Relaxed structures from a DFT study of gaseous Nb(OH)4; name: tetrahydroxoniobium

They can include metastable forms and fragments. An ion may have rearranged or come apart. Learned potentials proposed many of the starting structures.

The neutral form of Nb(OH)4 (4 H, 1 Nb and 4 O atoms, doublet), relaxed in ωB97X-D3(BJ):
9
pbc="F F F"
Nb 0.003 0.004 -0.002
O 0.505 0.504 -1.778
H 1.351 0.453 -2.225
O 0.644 1.486 1.023
H 0.277 2.362 1.149
O 0.644 -1.411 1.113
H 0.935 -2.296 0.89
O -1.787 -0.567 -0.36
H -2.571 -0.535 0.19

The cation of Nb(OH)4 (4 H, 1 Nb and 4 O atoms, charge +1, singlet), relaxed in ωB97X-D3(BJ):
9
pbc="F F F"
Nb 0 0.001 0
O -1.571 0.663 0.617
H -2.404 1.016 0.942
O -0.148 -0.359 -1.772
H -0.227 -0.552 -2.71
O 0.406 -1.526 0.892
H 0.615 -2.332 1.37
O 1.315 1.223 0.262
H 2.014 1.867 0.4

The anion of Nb(OH)4 (4 H, 1 Nb and 4 O atoms, charge -1, singlet), relaxed in ωB97X-D3(BJ):
9
pbc="F F F"
Nb -0.206 -0.03 -0.113
O 0.137 1.097 -1.664
H 0.838 1.387 -2.24
O 1.256 0.867 0.95
H 1.576 1.692 0.582
O -0.162 -1.297 1.417
H 0.542 -1.064 2.028
O -1.779 -1.008 -0.768
H -2.201 -1.645 -0.191
